Relaxed structures from a DFT study of these cases:
- bis(ethylbenzene)molybdenum adsorbed on a full inhibitor layer of acetylacetone (enol) (bound by Hacac + OH* → C5H7O2* + H2O; 3.6 per nm²) on amorphous Al2O3 with 7.2 OH per nm²
- the reaction [C5H7O2]* + Mo(PhEt)2 → [C5H7O2]Mo(PhEt)* + PhEt (Mo(PhEt)2 = bis(ethylbenzene)molybdenum) at a full inhibitor layer of acetylacetone (enol) (bound by Hacac + OH* → C5H7O2* + H2O; 3.6 per nm²) on amorphous Al2O3 with 7.2 OH per nm²
- the reaction O-H* + Mo(PhEt)2 → O-Mo(PhEt)(PhEt·H)* (Mo(PhEt)2 = bis(ethylbenzene)molybdenum) at a full inhibitor layer of acetylacetone (enol) (bound by Hacac + OH* → C5H7O2* + H2O; 3.6 per nm²) on amorphous Al2O3 with 7.2 OH per nm²
- bis(ethylbenzene)molybdenum adsorbed on a full inhibitor layer of acetylacetone (enol) (bound by Hacac + OH* → C5H7O2* + H2O; 3.6 per nm²), less one molecule per cell, on amorphous Al2O3 with 7.2 OH per nm²
- the reaction [C5H7O2]* + Mo(PhEt)2 → [C5H7O2]Mo(PhEt)* + PhEt (Mo(PhEt)2 = bis(ethylbenzene)molybdenum) at a full inhibitor layer of acetylacetone (enol) (bound by Hacac + OH* → C5H7O2* + H2O; 3.6 per nm²), less one molecule per cell, on amorphous Al2O3 with 7.2 OH per nm²
- the reaction O-H* + Mo(PhEt)2 → O-Mo(PhEt)(PhEt·H)* (Mo(PhEt)2 = bis(ethylbenzene)molybdenum) at a full inhibitor layer of acetylacetone (enol) (bound by Hacac + OH* → C5H7O2* + H2O; 3.6 per nm²), less one molecule per cell, on amorphous Al2O3 with 7.2 OH per nm²

They can include metastable forms and reference structures, such as a clean host or a free molecule. Learned potentials proposed many of the starting structures, and made any amorphous part.

A slab (Al36C31H52MoO64), relaxed in r2SCAN+rVV10 with the first 52 atoms held:
184
Lattice="10.3634 0 0 -0.0736 10.699 0 0 0 32.5" pbc="T T F"
H 0.559 4.656 6
H 9.607 0.713 6.199
H 5.632 10.403 6.731
O 0.467 5.129 6.829
O 9.748 10.666 6.761
H 9.216 6.821 7.071
O 5.081 10.394 7.52
H 5.85 3.325 7.611
H 1.074 0.032 7.696
O 8.667 6.339 7.703
O 9.895 2.857 7.856
O 7.309 9.059 7.923
O 7.394 1.112 8.008
O 5.21 2.731 8.013
O 2.407 3.369 8.13
Al 9.449 4.684 8.081
Al 1.776 5.05 8.104
O 2.843 6.349 8.106
Al 8.641 10.293 8.097
O 1.708 0.529 8.281
Al 1.059 2.227 8.485
Al 5.694 1.061 8.626
O 7.882 4.029 8.639
O 9.609 8.793 8.656
Al 8.473 2.212 8.85
Al 5.698 9.097 8.78
Al 8.071 7.672 8.858
O 3.776 9.044 9.201
Al 3.864 3.176 9.336
O 0.419 4.942 9.326
O 9.387 0.712 9.424
Al 3.141 7.388 9.432
O 4.031 1.361 9.509
O 6.329 7.542 9.528
Al 2.936 10.63 9.5
O 5.972 10.427 9.972
Al 6.879 4.149 10.114
O 0.801 2.328 10.245
O 5.134 4.168 10.174
Al 10.305 8.272 10.16
O 1.593 7.613 10.329
O 9.011 7.104 10.36
O 7.605 2.534 10.503
O 2.728 4.054 10.619
Al 0.226 0.58 10.739
O 4.096 6.629 10.674
Al 0.954 4.024 10.781
O 1.936 10.629 10.955
O 7.274 5.504 11.122
Al 5.875 6.843 11.183
O 9.971 9.604 11.252
Al 4.009 4.947 11.604
Al 5.896 10.115 11.638
Al 8.885 5.947 11.718
O 10.028 4.567 11.92
Al 8.022 1.83 12.087
Al 2.008 7.265 12.069
O 9.713 1.271 12.224
O 6.424 8.448 12.19
O 4.389 10.491 12.498
O 6.833 0.619 12.559
O 2.501 5.65 12.556
O 5.23 5.986 12.62
O 0.273 7.402 12.611
O 4.548 3.54 12.734
Al 2.545 10.402 12.686
Al 10.102 9.106 12.893
O 2.72 8.544 13.066
O 7.721 3.162 13.192
O 2.349 1.375 13.377
O 8.619 5.923 13.58
O 0.837 10.229 13.581
Al 0.306 1.192 13.771
Al 3.525 2.568 13.815
Al 6.051 3.299 13.751
Al 9.593 4.32 13.782
Al 7.128 8.458 13.87
Al 5.395 0.217 14.003
O 8.882 8.528 14.008
O 0.343 2.946 14.083
Al 2.31 5.317 14.283
Al 5.172 6.12 14.325
Al 10.015 6.99 14.374
O 5.089 1.884 14.478
H 1.205 3.235 14.511
O 0.593 5.485 14.489
O 6.708 9.972 14.697
O 2.716 3.736 14.812
O 6.54 7.123 14.827
O 6.046 4.663 14.867
O 3.517 6.559 14.878
Al 2.896 8.319 14.929
O 4.013 9.888 14.939
O 9.32 1.005 15.053
O 1.005 8.065 15.13
Al 7.576 5.58 15.333
O 8.737 4.151 15.435
H 0.636 8.802 15.635
Al 7.934 0.051 15.82
H 4.171 9.9 15.897
O 7.367 1.762 16.106
Al 9.052 2.552 16.089
O 9.129 6.641 16.052
O 0.492 2.349 16.636
H 6.673 1.984 16.728
O 3.065 8.524 16.738
H 0.957 5.059 16.928
H 1.327 6.782 16.858
O 9.108 9.826 16.851
H 2.951 1.775 16.961
H 2.149 0.22 17.149
O 6.83 5.789 17.075
C 9.632 6.252 17.205
H 3.227 7.691 17.183
O 6.543 10.318 17.218
H 3.161 3.982 17.316
C 0.728 6.035 17.372
C 2.292 1.203 17.616
C 0.961 1.874 17.718
H 0.742 8.71 17.92
O 8.676 2.832 17.951
H 3.731 5.499 17.996
H 4.733 4.064 18.113
C 9.081 9.434 18.077
C 3.7 4.418 18.159
C 7.414 5.965 18.176
C 8.813 6.027 18.285
H 0.978 6.006 18.432
C 6.684 9.805 18.365
H 2.759 1.039 18.587
H 4.645 9.253 18.575
C 0.038 9.063 18.674
C 0.252 1.925 18.928
C 7.93 9.389 18.857
C 9.313 2.425 18.976
H 5.631 6.569 19.149
H 0.47 9.97 19.107
C 5.441 9.678 19.194
H 9.265 5.896 19.259
C 6.565 6.068 19.395
C 3.042 4.084 19.5
H 1.984 4.358 19.47
H 10.292 8.326 19.469
H 5.111 10.68 19.488
H 3.071 3.006 19.675
H 0.718 1.565 19.835
H 6.302 5.069 19.75
H 8 8.998 19.862
H 5.595 9.078 20.09
H 7.723 1.774 20.214
H 7.072 6.597 20.2
C 8.558 2.478 20.27
H 2.72 6.678 20.282
H 8.13 3.474 20.403
C 3.702 4.781 20.654
C 3.444 6.155 20.9
H 9.176 2.226 21.13
H 10.225 4.804 21.12
H 4.823 3.051 21.324
C 4.635 4.108 21.487
H 10.271 6.457 21.723
H 7.944 5.491 21.901
C 4.123 6.852 21.933
C 10.121 5.415 22.023
H 3.907 7.899 22.111
H 0.923 2.965 22.317
C 5.313 4.794 22.528
C 8.724 5.237 22.618
C 5.065 6.174 22.742
H 8.571 4.201 22.93
Mo 3.085 5.046 22.854
C 1.287 3.678 23.049
C 0.815 5.017 23.008
H 6.014 4.264 23.162
H 8.594 5.87 23.499
H 5.573 6.698 23.543
H 0.973 6.976 23.924
H 2.609 2.255 24.025
C 2.248 3.276 24.013
C 1.32 5.949 23.953
C 2.28 5.552 24.92
C 2.739 4.213 24.953
H 2.667 6.276 25.627
H 3.484 3.914 25.679

A slab (Al36C31H52MoO64), relaxed in r2SCAN+rVV10 with the first 52 atoms held:
184
Lattice="10.3634 0 0 -0.0736 10.699 0 0 0 32.5" pbc="T T F"
H 0.559 4.656 6
H 9.607 0.713 6.199
H 5.632 10.403 6.731
O 0.467 5.129 6.829
O 9.748 10.666 6.761
H 9.216 6.821 7.071
O 5.081 10.394 7.52
H 5.85 3.325 7.611
H 1.074 0.032 7.696
O 8.667 6.339 7.703
O 9.895 2.857 7.856
O 7.309 9.059 7.923
O 7.394 1.112 8.008
O 5.21 2.731 8.013
O 2.407 3.369 8.13
Al 9.449 4.684 8.081
Al 1.776 5.05 8.104
O 2.843 6.349 8.106
Al 8.641 10.293 8.097
O 1.708 0.529 8.281
Al 1.059 2.227 8.485
Al 5.694 1.061 8.626
O 7.882 4.029 8.639
O 9.609 8.793 8.656
Al 8.473 2.212 8.85
Al 5.698 9.097 8.78
Al 8.071 7.672 8.858
O 3.776 9.044 9.201
Al 3.864 3.176 9.336
O 0.419 4.942 9.326
O 9.387 0.712 9.424
Al 3.141 7.388 9.432
O 4.031 1.361 9.509
O 6.329 7.542 9.528
Al 2.936 10.63 9.5
O 5.972 10.427 9.972
Al 6.879 4.149 10.114
O 0.801 2.328 10.245
O 5.134 4.168 10.174
Al 10.305 8.272 10.16
O 1.593 7.613 10.329
O 9.011 7.104 10.36
O 7.605 2.534 10.503
O 2.728 4.054 10.619
Al 0.226 0.58 10.739
O 4.096 6.629 10.674
Al 0.954 4.024 10.781
O 1.936 10.629 10.955
O 7.274 5.504 11.122
Al 5.875 6.843 11.183
O 9.971 9.604 11.252
Al 4.009 4.947 11.604
Al 5.901 10.114 11.64
Al 8.884 5.951 11.721
O 10.028 4.575 11.919
Al 8.026 1.829 12.084
Al 2.003 7.263 12.069
O 9.713 1.265 12.227
O 6.428 8.444 12.195
O 4.389 10.479 12.499
O 6.836 0.619 12.56
O 2.498 5.649 12.553
O 5.23 5.988 12.618
O 0.267 7.402 12.615
O 4.554 3.534 12.725
Al 2.544 10.394 12.687
Al 10.095 9.105 12.893
O 2.717 8.538 13.07
O 7.728 3.163 13.186
O 2.349 1.369 13.377
O 8.618 5.924 13.592
O 0.836 10.225 13.577
Al 6.056 3.283 13.745
Al 0.322 1.195 13.767
Al 3.524 2.568 13.804
Al 9.597 4.321 13.781
Al 7.125 8.449 13.879
Al 5.378 0.208 14.01
O 0.359 2.954 14.044
O 8.879 8.527 14.014
Al 2.311 5.32 14.28
Al 5.174 6.111 14.322
Al 10.017 6.996 14.387
O 5.077 1.877 14.47
H 1.206 3.24 14.499
O 0.596 5.493 14.495
O 6.696 9.966 14.697
O 2.729 3.742 14.802
O 6.54 7.113 14.844
O 6.049 4.653 14.851
O 3.521 6.556 14.873
Al 2.888 8.311 14.937
O 3.99 9.89 14.946
O 9.365 1.013 15.085
O 1 8.08 15.14
Al 7.577 5.565 15.326
O 8.747 4.149 15.437
H 0.624 8.837 15.611
Al 7.921 0.077 15.798
H 4.129 9.904 15.908
O 7.345 1.802 15.99
Al 9.054 2.549 16.093
O 9.141 6.636 16.086
H 6.633 2.011 16.598
O 0.498 2.549 16.634
O 3.072 8.467 16.755
O 9.052 9.804 16.81
H 1.056 5.145 16.874
H 1.334 6.883 16.94
H 2.999 2.865 17.022
O 6.851 5.66 17.078
H 3.496 7.684 17.113
H 2.742 1.144 17.239
C 9.66 6.204 17.213
O 6.53 10.423 17.214
C 0.768 6.07 17.388
C 2.552 2.125 17.691
C 1.075 2.34 17.745
H 0.674 8.695 17.893
O 8.631 2.618 17.964
C 9.036 9.454 18.047
C 7.471 5.657 18.175
C 8.857 5.826 18.272
H 1.012 5.978 18.447
C 6.66 9.906 18.362
C 0.005 9.132 18.634
H 4.622 9.386 18.625
H 3.01 2.148 18.68
C 7.893 9.434 18.839
H 0.462 10.083 18.934
C 0.377 2.294 18.959
C 9.354 2.449 18.999
H 5.89 4.705 19.242
H 9.339 5.592 19.209
C 5.427 9.845 19.207
H 5.175 0.165 19.438
C 6.65 5.47 19.41
H 2.335 8.201 19.434
H 10.298 8.492 19.514
H 6.132 6.414 19.608
H 0.919 2.125 19.879
H 7.967 9.065 19.853
H 5.574 9.3 20.138
H 7.596 2.687 20.187
H 3.982 6.49 20.163
C 8.636 2.394 20.318
H 7.258 5.225 20.28
H 0.589 4.872 20.526
C 2.677 8.191 20.462
H 8.663 1.37 20.703
C 3.637 7.234 20.872
H 9.117 3.038 21.058
H 2.572 3.628 21.092
H 9.404 6.777 21.074
H 1.451 9.869 21.09
C 2.196 9.141 21.392
C 0.585 5.31 21.52
H 6.847 7.329 21.727
C 10.076 6.384 21.83
H 5.21 5.398 21.931
H 0.813 2.139 22.183
C 2.389 3.642 22.171
C 4.131 7.213 22.203
H 2.446 1.472 22.324
Mo 1.853 7.047 22.278
C 1.488 4.801 22.493
C 1.801 2.302 22.62
C 5.192 6.241 22.628
H 3.358 3.792 22.655
C 6.573 6.898 22.693
C 2.669 9.13 22.726
H 7.342 6.176 22.97
C 10.097 6.965 23.122
C 3.631 8.17 23.126
H 6.581 7.705 23.429
H 9.443 7.798 23.353
H 2.285 9.846 23.445
H 4.94 5.834 23.612
H 1.685 2.274 23.706
C 1.494 5.39 23.784
C 0.626 6.468 24.1
H 3.987 8.156 24.151
H 2.198 5.031 24.528
H 0.662 6.921 25.083

A slab (Al36C31H52MoO64), relaxed in r2SCAN+rVV10 with the first 52 atoms held:
184
Lattice="10.3634 0 0 -0.0736 10.699 0 0 0 32.5" pbc="T T F"
H 0.559 4.656 6
H 9.607 0.713 6.199
H 5.632 10.403 6.731
O 0.467 5.129 6.829
O 9.748 10.666 6.761
H 9.216 6.821 7.071
O 5.081 10.394 7.52
H 5.85 3.325 7.611
H 1.074 0.032 7.696
O 8.667 6.339 7.703
O 9.895 2.857 7.856
O 7.309 9.059 7.923
O 7.394 1.112 8.008
O 5.21 2.731 8.013
O 2.407 3.369 8.13
Al 9.449 4.684 8.081
Al 1.776 5.05 8.104
O 2.843 6.349 8.106
Al 8.641 10.293 8.097
O 1.708 0.529 8.281
Al 1.059 2.227 8.485
Al 5.694 1.061 8.626
O 7.882 4.029 8.639
O 9.609 8.793 8.656
Al 8.473 2.212 8.85
Al 5.698 9.097 8.78
Al 8.071 7.672 8.858
O 3.776 9.044 9.201
Al 3.864 3.176 9.336
O 0.419 4.942 9.326
O 9.387 0.712 9.424
Al 3.141 7.388 9.432
O 4.031 1.361 9.509
O 6.329 7.542 9.528
Al 2.936 10.63 9.5
O 5.972 10.427 9.972
Al 6.879 4.149 10.114
O 0.801 2.328 10.245
O 5.134 4.168 10.174
Al 10.305 8.272 10.16
O 1.593 7.613 10.329
O 9.011 7.104 10.36
O 7.605 2.534 10.503
O 2.728 4.054 10.619
Al 0.226 0.58 10.739
O 4.096 6.629 10.674
Al 0.954 4.024 10.781
O 1.936 10.629 10.955
O 7.274 5.504 11.122
Al 5.875 6.843 11.183
O 9.971 9.604 11.252
Al 4.009 4.947 11.604
Al 5.9 10.115 11.64
Al 8.884 5.951 11.721
O 10.027 4.574 11.918
Al 8.026 1.83 12.084
Al 2.004 7.263 12.069
O 9.713 1.264 12.227
O 6.428 8.445 12.194
O 4.389 10.48 12.499
O 6.835 0.622 12.559
O 2.498 5.649 12.553
O 5.229 5.988 12.619
O 0.267 7.401 12.615
O 4.555 3.534 12.724
Al 2.543 10.394 12.687
Al 10.095 9.105 12.893
O 2.716 8.538 13.07
O 7.731 3.164 13.187
O 2.349 1.369 13.377
O 8.617 5.923 13.592
O 0.835 10.225 13.578
Al 6.057 3.283 13.746
Al 0.32 1.194 13.768
Al 3.524 2.568 13.804
Al 9.591 4.317 13.78
Al 7.125 8.45 13.878
Al 5.378 0.208 14.009
O 0.357 2.953 14.043
O 8.879 8.526 14.013
Al 2.309 5.319 14.28
Al 5.173 6.111 14.322
Al 10.016 6.994 14.386
O 5.078 1.878 14.47
H 1.204 3.24 14.497
O 0.594 5.49 14.495
O 6.698 9.967 14.695
O 2.729 3.742 14.801
O 6.539 7.114 14.842
O 6.049 4.653 14.851
O 3.52 6.556 14.873
Al 2.889 8.311 14.937
O 3.993 9.889 14.947
O 9.363 1.013 15.086
O 1 8.077 15.14
Al 7.577 5.567 15.326
O 8.746 4.149 15.44
H 0.626 8.831 15.616
Al 7.918 0.079 15.8
H 4.138 9.9 15.908
O 7.344 1.802 15.997
Al 9.054 2.549 16.098
O 9.138 6.636 16.084
H 6.635 2.011 16.607
O 0.505 2.54 16.629
O 3.073 8.469 16.755
O 9.044 9.808 16.819
H 1.043 5.14 16.879
H 1.326 6.876 16.938
H 3.01 2.847 17.003
O 6.843 5.679 17.075
H 3.456 7.669 17.12
H 2.742 1.128 17.237
C 9.652 6.209 17.214
O 6.517 10.42 17.208
C 0.759 6.067 17.391
C 2.561 2.115 17.681
C 1.086 2.34 17.739
H 0.653 8.684 17.912
O 8.643 2.622 17.963
C 9.02 9.453 18.055
C 7.455 5.701 18.176
C 8.844 5.85 18.276
H 1.003 5.979 18.45
C 6.64 9.898 18.354
C -0.016 9.129 18.649
H 4.606 9.354 18.605
H 3.024 2.144 18.667
C 7.87 9.428 18.838
H 0.446 10.079 18.945
C 0.392 2.312 18.958
C 9.371 2.464 18.999
H 9.32 5.628 19.219
C 5.401 9.828 19.19
H 5.875 4.787 19.279
H 5.133 0.145 19.409
C 6.621 5.573 19.41
H 6.086 6.518 19.543
H 2.297 8.255 19.491
H 10.271 8.494 19.532
H 0.938 2.154 19.878
H 7.939 9.054 19.851
H 5.548 9.293 20.127
H 3.97 6.561 20.192
C 8.638 2.406 20.306
H 7.813 3.118 20.295
H 7.22 5.392 20.301
H 8.204 1.406 20.414
C 2.636 8.233 20.52
H 0.596 4.849 20.551
C 3.61 7.285 20.915
H 2.62 3.653 21.13
H 9.378 6.727 21.093
H 9.288 2.6 21.158
H 1.382 9.882 21.174
C 0.587 5.291 21.542
C 2.138 9.161 21.464
C 10.057 6.348 21.849
H 6.809 7.396 21.771
H 5.192 5.445 21.948
H 0.912 2.098 22.193
C 2.427 3.663 22.207
C 4.097 7.245 22.246
Mo 1.823 7.047 22.316
H 2.563 1.499 22.383
C 1.494 4.799 22.522
C 1.879 2.306 22.655
H 3.388 3.842 22.698
C 5.167 6.277 22.657
C 6.543 6.944 22.729
C 2.612 9.136 22.797
H 7.318 6.223 22.99
C 10.063 6.931 23.139
C 3.583 8.182 23.184
H 9.396 7.754 23.366
H 6.548 7.737 23.48
H 2.221 9.837 23.525
H 4.92 5.853 23.635
H 1.736 2.283 23.737
C 1.474 5.38 23.816
C 0.59 6.444 24.125
H 3.935 8.154 24.21
H 2.168 5.022 24.57
H 0.604 6.891 25.112

A slab (Al36C15H32O64), relaxed in r2SCAN+rVV10 with the first 52 atoms held:
147
Lattice="10.3634 0 0 -0.0736 10.699 0 0 0 30" pbc="T T F"
H 0.559 4.656 6
H 9.607 0.713 6.199
H 5.632 10.403 6.731
O 0.467 5.129 6.829
O 9.748 10.666 6.761
H 9.216 6.821 7.071
O 5.081 10.394 7.52
H 5.85 3.325 7.611
H 1.074 0.032 7.696
O 8.667 6.339 7.703
O 9.895 2.857 7.856
O 7.309 9.059 7.923
O 7.394 1.112 8.008
O 5.21 2.731 8.013
O 2.407 3.369 8.13
Al 9.449 4.684 8.081
Al 1.776 5.05 8.104
O 2.843 6.349 8.106
Al 8.641 10.293 8.097
O 1.708 0.529 8.281
Al 1.059 2.227 8.485
Al 5.694 1.061 8.626
O 7.882 4.029 8.639
O 9.609 8.793 8.656
Al 8.473 2.212 8.85
Al 5.698 9.097 8.78
Al 8.071 7.672 8.858
O 3.776 9.044 9.201
Al 3.864 3.176 9.336
O 0.419 4.942 9.326
O 9.387 0.712 9.424
Al 3.141 7.388 9.432
O 4.031 1.361 9.509
O 6.329 7.542 9.528
Al 2.936 10.63 9.5
O 5.972 10.427 9.972
Al 6.879 4.149 10.114
O 0.801 2.328 10.245
O 5.134 4.168 10.174
Al 10.305 8.272 10.16
O 1.593 7.613 10.329
O 9.011 7.104 10.36
O 7.605 2.534 10.503
O 2.728 4.054 10.619
Al 0.226 0.58 10.739
O 4.096 6.629 10.674
Al 0.954 4.024 10.781
O 1.936 10.629 10.955
O 7.274 5.504 11.122
Al 5.875 6.843 11.183
O 9.971 9.604 11.252
Al 4.009 4.947 11.604
Al 5.901 10.114 11.639
Al 8.884 5.952 11.721
O 10.024 4.573 11.917
Al 8.027 1.829 12.083
Al 2.003 7.263 12.068
O 9.713 1.264 12.225
O 6.43 8.446 12.194
O 4.391 10.482 12.499
O 6.833 0.624 12.557
O 2.496 5.648 12.552
O 5.228 5.988 12.619
O 0.266 7.397 12.613
O 4.556 3.533 12.722
Al 2.546 10.396 12.686
Al 10.098 9.103 12.894
O 2.716 8.539 13.068
O 7.734 3.164 13.189
O 2.354 1.368 13.379
O 8.615 5.921 13.592
O 0.836 10.225 13.578
Al 6.058 3.287 13.742
Al 0.319 1.194 13.766
Al 3.529 2.567 13.804
Al 9.583 4.312 13.779
Al 7.127 8.449 13.877
Al 5.392 0.211 14.006
O 0.358 2.954 14.035
O 8.882 8.523 14.016
Al 2.306 5.318 14.279
Al 5.17 6.113 14.323
Al 10.013 6.988 14.387
O 5.089 1.88 14.47
H 1.203 3.24 14.49
O 0.59 5.485 14.498
O 6.716 9.972 14.691
O 2.731 3.742 14.798
O 6.536 7.116 14.839
O 6.047 4.655 14.85
O 3.516 6.555 14.871
Al 2.894 8.312 14.932
O 4.014 9.882 14.942
O 9.357 1.018 15.074
O 1.001 8.066 15.138
Al 7.571 5.565 15.331
O 8.74 4.143 15.443
H 0.634 8.818 15.624
Al 7.944 0.061 15.807
H 4.171 9.881 15.901
O 7.36 1.773 16.054
Al 9.056 2.547 16.107
O 9.118 6.637 16.086
O 0.514 2.517 16.613
H 6.66 1.979 16.676
O 3.079 8.493 16.741
O 9.116 9.835 16.833
H 0.988 5.162 16.866
H 3.027 2.848 16.965
H 1.288 6.891 16.97
O 6.821 5.692 17.076
H 3.319 7.659 17.149
H 2.755 1.129 17.189
C 9.615 6.239 17.235
O 6.559 10.332 17.208
C 0.717 6.076 17.408
C 2.585 2.112 17.643
C 1.112 2.348 17.72
H 0.785 8.806 17.937
O 8.675 2.671 17.974
C 9.104 9.477 18.068
C 7.406 5.777 18.188
C 8.793 5.935 18.305
C 6.702 9.809 18.35
H 0.964 5.95 18.462
H 3.059 2.136 18.623
H 4.683 9.192 18.561
C 0.078 9.191 18.672
C 7.951 9.406 18.845
C 0.435 2.36 18.948
C 9.417 2.527 19.003
H 0.486 10.145 19.024
C 5.457 9.667 19.171
H 9.257 5.765 19.267
H 5.991 4.728 19.384
C 6.538 5.673 19.404
H 5.793 6.472 19.357
H 5.083 10.663 19.422
H 0.005 8.518 19.525
H 0.991 2.224 19.864
H 8.026 9.023 19.854
H 5.623 9.108 20.091
C 8.699 2.51 20.319
H 7.102 5.76 20.331
H 8.08 1.609 20.365
H 8.025 3.366 20.378
H 9.383 2.515 21.167

A slab (Al36C15H32O64), relaxed in r2SCAN+rVV10 with the first 52 atoms held:
147
Lattice="10.3634 0 0 -0.0736 10.699 0 0 0 30" pbc="T T F"
H 0.559 4.656 6
H 9.607 0.713 6.199
H 5.632 10.403 6.731
O 0.467 5.129 6.829
O 9.748 10.666 6.761
H 9.216 6.821 7.071
O 5.081 10.394 7.52
H 5.85 3.325 7.611
H 1.074 0.032 7.696
O 8.667 6.339 7.703
O 9.895 2.857 7.856
O 7.309 9.059 7.923
O 7.394 1.112 8.008
O 5.21 2.731 8.013
O 2.407 3.369 8.13
Al 9.449 4.684 8.081
Al 1.776 5.05 8.104
O 2.843 6.349 8.106
Al 8.641 10.293 8.097
O 1.708 0.529 8.281
Al 1.059 2.227 8.485
Al 5.694 1.061 8.626
O 7.882 4.029 8.639
O 9.609 8.793 8.656
Al 8.473 2.212 8.85
Al 5.698 9.097 8.78
Al 8.071 7.672 8.858
O 3.776 9.044 9.201
Al 3.864 3.176 9.336
O 0.419 4.942 9.326
O 9.387 0.712 9.424
Al 3.141 7.388 9.432
O 4.031 1.361 9.509
O 6.329 7.542 9.528
Al 2.936 10.63 9.5
O 5.972 10.427 9.972
Al 6.879 4.149 10.114
O 0.801 2.328 10.245
O 5.134 4.168 10.174
Al 10.305 8.272 10.16
O 1.593 7.613 10.329
O 9.011 7.104 10.36
O 7.605 2.534 10.503
O 2.728 4.054 10.619
Al 0.226 0.58 10.739
O 4.096 6.629 10.674
Al 0.954 4.024 10.781
O 1.936 10.629 10.955
O 7.274 5.504 11.122
Al 5.875 6.843 11.183
O 9.971 9.604 11.252
Al 4.009 4.947 11.604
Al 5.901 10.113 11.639
Al 8.884 5.952 11.721
O 10.025 4.574 11.917
Al 8.027 1.829 12.084
Al 2.003 7.263 12.069
O 9.713 1.263 12.225
O 6.431 8.444 12.195
O 4.393 10.481 12.499
O 6.835 0.621 12.558
O 2.497 5.649 12.552
O 5.229 5.988 12.619
O 0.267 7.399 12.615
O 4.557 3.533 12.722
Al 2.547 10.395 12.686
Al 10.098 9.103 12.894
O 2.717 8.539 13.068
O 7.733 3.163 13.189
O 2.356 1.366 13.381
O 8.616 5.921 13.594
O 0.837 10.225 13.578
Al 6.058 3.289 13.741
Al 0.321 1.195 13.766
Al 3.53 2.566 13.805
Al 9.586 4.313 13.779
Al 7.128 8.449 13.879
Al 5.394 0.212 14.006
O 0.362 2.954 14.029
O 8.883 8.524 14.018
Al 2.308 5.318 14.278
Al 5.172 6.113 14.324
Al 10.015 6.99 14.389
O 5.09 1.881 14.47
H 1.205 3.24 14.486
O 0.592 5.486 14.497
O 6.715 9.971 14.694
O 2.733 3.742 14.798
O 6.539 7.115 14.842
O 6.048 4.655 14.85
O 3.517 6.555 14.871
Al 2.895 8.312 14.931
O 4.012 9.885 14.942
O 9.36 1.019 15.077
O 1.002 8.067 15.141
Al 7.574 5.564 15.332
O 8.742 4.141 15.442
H 0.634 8.822 15.621
Al 7.946 0.059 15.81
H 4.17 9.882 15.902
O 7.361 1.772 16.056
Al 9.057 2.546 16.108
O 9.123 6.631 16.09
O 0.517 2.522 16.606
H 6.658 1.975 16.675
O 3.083 8.49 16.74
O 9.12 9.829 16.83
H 1 5.14 16.857
H 3.036 2.78 16.956
H 1.298 6.871 16.958
H 2.73 1.059 17.111
O 6.83 5.68 17.078
H 3.327 7.654 17.141
C 9.626 6.217 17.231
O 6.564 10.334 17.211
C 0.73 6.055 17.398
C 2.582 2.026 17.605
C 1.114 2.284 17.699
H 0.789 8.782 17.921
O 8.686 2.658 17.98
C 9.101 9.438 18.055
C 7.425 5.729 18.188
C 8.812 5.892 18.3
C 6.7 9.774 18.338
H 0.98 5.931 18.451
H 4.677 9.164 18.521
H 3.062 2 18.582
C 0.07 9.138 18.66
C 7.944 9.346 18.823
C 0.44 2.247 18.93
C 9.428 2.451 18.999
H 0.469 10.082 19.049
C 5.451 9.614 19.15
H 9.283 5.703 19.254
H 6.124 4.564 19.393
C 6.57 5.561 19.407
H 5.749 6.28 19.358
H 5.08 10.603 19.432
H -0.009 8.436 19.489
H 0.997 2.057 19.836
H 8.014 8.935 19.82
H 5.611 9.024 20.051
H 7.929 1.676 20.284
C 8.72 2.429 20.32
H 7.126 5.702 20.332
H 8.238 3.395 20.485
H 9.391 2.213 21.148
